Relaxed surfaces of TiGe2O6 (C2/c)

Miller indices refer to the conventional cell with roughly a = 10.1 Å, b = 9.1 Å, c = 5.6 Å, beta = 108.4°. A slab's termination, or an adsorbate's site, needn't be the most stable one. Unless it was free, the lattice is the bulk crystal's, which may come from another functional.

A (11-1) slab (12 Ge, 36 O and 6 Ti atoms), relaxed in r2SCAN+rVV10:
54
Lattice="6.6509 0 0 -0.6367 7.4709 0 0 0 28.0515" pbc="T T F"
O 1.339 2.577 7.439
O 2.508 5.637 7.902
O 5.519 1.643 8.418
Ge 0.597 1.393 8.48
Ti 1.827 4.026 8.559
O 0.195 7.167 8.766
O 3.474 3.441 8.929
O -0.29 4.294 9.019
Ge 5.094 3.074 9.325
Ge 2.937 6.304 9.503
O 3.329 0.482 10.029
O 1.172 2.213 10.004
O 4.57 5.991 10.043
Ti -0.255 5.933 10.106
O 1.696 5.239 10.216
O 5.031 2.667 11.014
Ge 2.046 1.102 11.053
O 0.256 7.316 11.502
O -0.306 4.999 11.947
O 2.629 1.941 12.44
Ge 5.359 3.617 12.416
O 3.92 4.279 13.126
O 2.118 6.34 13.227
Ti 0.293 6.323 13.313
O 6.059 2.447 13.495
O 4.966 6.934 13.659
Ge 3.631 5.801 13.901
Ge 2.383 1.67 14.15
O 1.048 0.537 14.393
O -0.045 5.024 14.557
Ti 5.721 1.148 14.739
O 3.896 1.131 14.824
O 2.094 3.192 14.925
Ge 0.655 3.854 15.635
O 3.385 5.53 15.612
O 6.32 2.472 16.104
O 5.758 0.155 16.55
O 0.983 4.804 17.038
Ge 3.968 6.369 16.999
O 4.318 2.232 17.835
Ti 6.269 1.538 17.946
O 1.444 1.48 18.009
O 4.842 5.258 18.047
O 2.686 6.989 18.023
Ge 3.078 1.167 18.548
Ge 0.921 4.397 18.727
O 6.305 3.177 19.032
O 2.54 4.03 19.123
O 5.819 0.304 19.286
Ti 4.187 3.445 19.492
O 0.495 5.828 19.633
Ge 5.417 6.078 19.571
O 3.507 1.834 20.15
O 4.675 4.894 20.612
